Relaxed structures: P21/c MoO2(10-1) on P63/mmc Mg(0001)

4 cells of MoO2(10-1) on 13 of Mg(0001), with [1-21] along [7-5-20]; the film is strained by +1.7% and +0.8% in the plane and −1.7% along its normal. The learned potential PET-MAD placed the film on the substrate, for up to three pairs of terminations. DFT then relaxed up to 6 Å on each side of the interface, with the rest of the substrate held and the rest of the film rigid, and the same atoms of each slab alone.

The interface (65 Mg, 40 Mo and 80 O atoms), relaxed in r2SCAN+rVV10:
185
Lattice="-3.1418 10.8834 0 -7.8544 -8.1625 0 0 0 38.4" pbc="T T F"
Mg -7.854 -4.534 7.327
Mg -4.713 -4.534 7.327
Mg -9.425 -1.814 7.327
Mg -6.283 -1.814 7.327
Mg -3.142 -1.814 7.327
Mg -7.854 0.907 7.327
Mg -4.713 0.907 7.327
Mg -1.571 0.907 7.327
Mg -9.425 3.628 7.327
Mg -6.283 3.628 7.327
Mg -3.142 3.628 7.327
Mg -4.713 6.349 7.327
Mg -3.142 9.07 7.327
Mg -7.853 -6.35 9.944
Mg -6.282 -3.629 9.944
Mg -7.853 -0.908 9.944
Mg -4.711 -0.908 9.944
Mg -1.57 -0.908 9.944
Mg -9.424 1.813 9.944
Mg -6.282 1.813 9.944
Mg -3.14 1.813 9.944
Mg -7.853 4.534 9.944
Mg -4.711 4.534 9.944
Mg -1.57 4.534 9.944
Mg -6.282 7.254 9.944
Mg -3.14 7.254 9.944
Mg -7.854 -4.535 12.54
Mg -4.713 -4.535 12.54
Mg -9.425 -1.814 12.54
Mg -6.284 -1.814 12.54
Mg -3.142 -1.814 12.54
Mg -7.854 0.907 12.54
Mg -4.713 0.907 12.54
Mg -1.571 0.907 12.54
Mg -9.425 3.628 12.54
Mg -6.284 3.628 12.54
Mg -3.142 3.628 12.54
Mg -4.713 6.349 12.54
Mg -3.142 9.069 12.54
Mg -1.6 -0.913 14.99
Mg -3.208 1.715 15.028
Mg -7.843 4.554 15.015
Mg -6.307 7.273 14.981
Mg -7.901 -6.304 15.076
Mg -4.757 -0.967 15.095
Mg -7.842 -0.857 15.065
Mg -6.29 1.821 15.248
Mg -4.76 4.544 15.188
Mg -1.679 4.519 15.214
Mg -3.168 7.261 15.198
Mg -6.349 -3.622 15.327
Mg -9.48 1.824 15.297
Mg -1.52 0.809 17.544
Mg -9.282 4.029 17.518
Mg -5.061 8.425 17.499
Mg -7.269 6.176 17.609
Mg -9.103 -1.659 17.653
Mg -3.74 2.797 17.667
Mg -8.347 -4.537 18.033
Mg -4.389 -0.265 18.081
Mg -8.198 1.358 18.127
Mg -4.392 5.661 18.332
O -7.136 -5.781 18.949
O -3.111 -1.578 18.898
Mg -6.253 -2.423 18.978
O -8.518 -0.355 19.131
O -6.558 1.824 19.118
O -2.623 5.996 19.131
O -5.001 -3.862 19.171
O -0.978 0.081 19.218
O -4.547 3.788 19.168
Mg -6.506 3.799 19.686
Mg -2.56 7.971 19.861
Mo -10.222 3.406 20.149
Mo -6.276 7.54 20.076
Mo -5.536 -5.615 20.202
Mo -6.523 0.109 20.188
Mo -4.79 1.77 20.235
Mo -2.648 4.103 20.186
Mo -8.794 -2.372 20.305
Mo -1.621 -1.462 20.257
O -6.874 -1.899 20.969
O -10.493 1.532 21.035
O -6.6 5.623 20.987
O -2.997 2.255 21.084
O -8.559 3.547 21.23
O -4.646 7.647 21.226
O -8.887 -4.023 21.305
O -4.932 0.107 21.305
O -8.131 -6.674 21.544
O -4.205 -2.579 21.519
O -7.743 0.812 21.513
O -5.937 2.987 21.497
O -3.816 4.962 21.463
O -9.845 -1.091 21.576
O -6.302 -4.572 21.7
O -2.359 -0.493 21.768
Mo -5.518 4.795 22.509
Mo -5.893 -2.743 22.554
Mo -9.422 0.71 22.565
Mo -1.977 1.361 22.569
Mo -8.031 -5.076 22.738
Mo -4.118 -0.992 22.738
Mo -7.654 2.45 22.671
Mo -3.749 6.537 22.676
O -7.258 4.309 23.537
O -7.655 -3.189 23.564
O -3.722 0.884 23.588
O -3.342 8.382 23.554
O -5.842 -1.141 23.719
O -9.355 2.297 23.722
O -1.893 2.943 23.745
O -5.45 6.367 23.709
O -4.611 3.671 23.849
O -5.014 -3.807 23.902
O -8.545 -0.406 23.884
O -1.077 0.273 23.905
O -6.556 1.501 24.016
O -2.643 5.585 24.013
O -6.936 -6 24.064
O -3.024 -1.918 24.063
Mo -8.641 -2.12 24.912
Mo -4.714 1.962 24.912
Mo -8.248 5.363 24.912
Mo -4.321 9.444 24.912
Mo -6.977 -0.259 25.088
Mo -10.511 3.142 25.088
Mo -3.05 3.822 25.088
Mo -6.584 7.223 25.088
O -9.074 -3.86 25.978
O -5.146 0.222 25.978
O -8.681 3.623 25.978
O -4.754 7.704 25.978
O -7.096 -1.936 26.152
O -10.631 1.465 26.152
O -3.169 2.145 26.152
O -6.704 5.546 26.152
O -6.244 -4.632 26.264
O -9.779 -1.231 26.264
O -2.317 -0.551 26.264
O -5.852 2.85 26.264
O -4.437 -2.579 26.433
O -7.971 0.822 26.433
O -0.51 1.502 26.433
O -4.044 4.903 26.433
Mo -7.949 -4.818 27.297
Mo -4.021 -0.737 27.297
Mo -7.556 2.664 27.297
Mo -3.629 6.745 27.297
Mo -6.178 -3.051 27.425
Mo -9.713 0.35 27.425
Mo -2.251 1.031 27.425
Mo -5.785 4.432 27.425
O -5.745 -1.19 28.399
O -9.28 2.211 28.399
O -1.818 2.891 28.399
O -5.352 6.292 28.399
O -7.853 -3.258 28.542
O -3.925 0.823 28.542
O -7.46 4.224 28.542
O -3.533 8.305 28.542
O -7.044 -5.904 28.715
O -3.116 -1.823 28.715
O -6.651 1.578 28.715
O -2.724 5.66 28.715
O -5.091 -3.921 28.905
O -8.626 -0.52 28.905
O -1.164 0.16 28.905
O -4.699 3.561 28.905
Mo -6.758 -0.219 29.641
Mo -10.293 3.182 29.641
Mo -2.831 3.863 29.641
Mo -6.365 7.264 29.641
Mo -8.917 -2.369 29.802
Mo -4.99 1.713 29.802
Mo -8.525 5.114 29.802
Mo -4.598 9.195 29.802
O -7.41 -1.645 30.762
O -3.482 2.436 30.762
O -7.017 5.838 30.762
O -3.09 9.919 30.762
O -5.944 0.717 31.101
O -9.478 4.118 31.101
O -2.017 4.798 31.101
O -5.551 8.199 31.101

The strained slab of P21/c MoO2(10-1) alone (40 Mo and 80 O atoms), relaxed in r2SCAN+rVV10:
120
Lattice="-3.1418 10.8834 0 -7.8544 -8.1625 0 0 0 25.6" pbc="T T F"
O -5.607 0.913 6.718
O -9.142 4.314 6.718
O -1.679 4.994 6.718
O -5.214 8.395 6.718
O -4.77 -3.997 7.146
O -8.305 -0.596 7.146
O -0.843 0.084 7.146
O -4.378 3.485 7.146
Mo -6.689 -0.009 7.935
Mo -10.223 3.392 7.936
Mo -2.761 4.072 7.936
Mo -6.296 7.473 7.935
Mo -8.829 -2.132 8.166
Mo -4.902 1.949 8.166
Mo -8.437 5.35 8.166
Mo -4.509 9.432 8.166
O -6.968 -1.841 8.861
O -10.502 1.559 8.861
O -3.041 2.24 8.861
O -6.575 5.641 8.861
O -8.95 -3.939 9.081
O -5.022 0.142 9.08
O -8.557 3.543 9.08
O -4.63 7.624 9.08
O -8.102 -6.62 9.297
O -4.174 -2.539 9.297
O -7.709 0.862 9.297
O -3.782 4.943 9.297
O -6.322 -4.568 9.414
O -9.856 -1.167 9.414
O -2.394 -0.487 9.414
O -5.929 2.914 9.414
Mo -5.879 -2.724 10.364
Mo -9.413 0.677 10.364
Mo -1.952 1.357 10.364
Mo -5.486 4.758 10.364
Mo -8.063 -5.042 10.492
Mo -4.136 -0.96 10.492
Mo -7.671 2.441 10.492
Mo -3.743 6.522 10.492
O -7.644 -3.189 11.353
O -3.717 0.893 11.352
O -7.251 4.294 11.353
O -3.324 8.375 11.353
O -5.835 -1.137 11.534
O -9.37 2.264 11.534
O -1.908 2.944 11.535
O -5.443 6.345 11.534
O -4.998 -3.815 11.676
O -8.532 -0.414 11.676
O -1.071 0.266 11.676
O -4.605 3.667 11.676
O -6.945 -5.989 11.844
O -3.018 -1.908 11.844
O -6.553 1.493 11.844
O -2.625 5.575 11.844
Mo -8.635 -2.121 12.711
Mo -4.708 1.96 12.711
Mo -8.242 5.361 12.711
Mo -4.315 9.443 12.711
Mo -6.971 -0.26 12.887
Mo -10.505 3.141 12.887
Mo -3.044 3.821 12.887
Mo -6.578 7.222 12.887
O -9.068 -3.861 13.777
O -5.141 0.22 13.777
O -8.675 3.621 13.777
O -4.748 7.703 13.777
O -7.091 -1.937 13.951
O -10.625 1.464 13.951
O -3.163 2.144 13.951
O -6.698 5.545 13.951
O -6.239 -4.633 14.064
O -9.773 -1.232 14.064
O -2.312 -0.552 14.064
O -5.846 2.849 14.064
O -4.431 -2.581 14.232
O -7.966 0.82 14.232
O -0.504 1.501 14.232
O -4.038 4.902 14.232
Mo -7.943 -4.82 15.096
Mo -4.016 -0.738 15.096
Mo -7.55 2.663 15.096
Mo -3.623 6.744 15.096
Mo -6.173 -3.052 15.225
Mo -9.707 0.349 15.225
Mo -2.245 1.03 15.225
Mo -5.78 4.431 15.225
O -5.74 -1.191 16.199
O -9.274 2.21 16.199
O -1.812 2.89 16.199
O -5.347 6.291 16.199
O -7.847 -3.26 16.341
O -3.92 0.822 16.341
O -7.454 4.223 16.341
O -3.527 8.304 16.341
O -7.038 -5.905 16.515
O -3.111 -1.824 16.515
O -6.645 1.577 16.515
O -2.718 5.658 16.515
O -5.086 -3.923 16.705
O -8.62 -0.522 16.705
O -1.158 0.159 16.705
O -4.693 3.56 16.705
Mo -6.752 -0.22 17.44
Mo -10.287 3.181 17.44
Mo -2.825 3.861 17.44
Mo -6.36 7.262 17.44
Mo -8.912 -2.37 17.602
Mo -4.984 1.711 17.602
Mo -8.519 5.112 17.602
Mo -4.592 9.194 17.602
O -7.404 -1.646 18.561
O -3.477 2.435 18.561
O -7.011 5.836 18.561
O -3.084 9.918 18.561
O -5.938 0.715 18.9
O -9.473 4.117 18.9
O -2.011 4.797 18.9
O -5.545 8.198 18.9
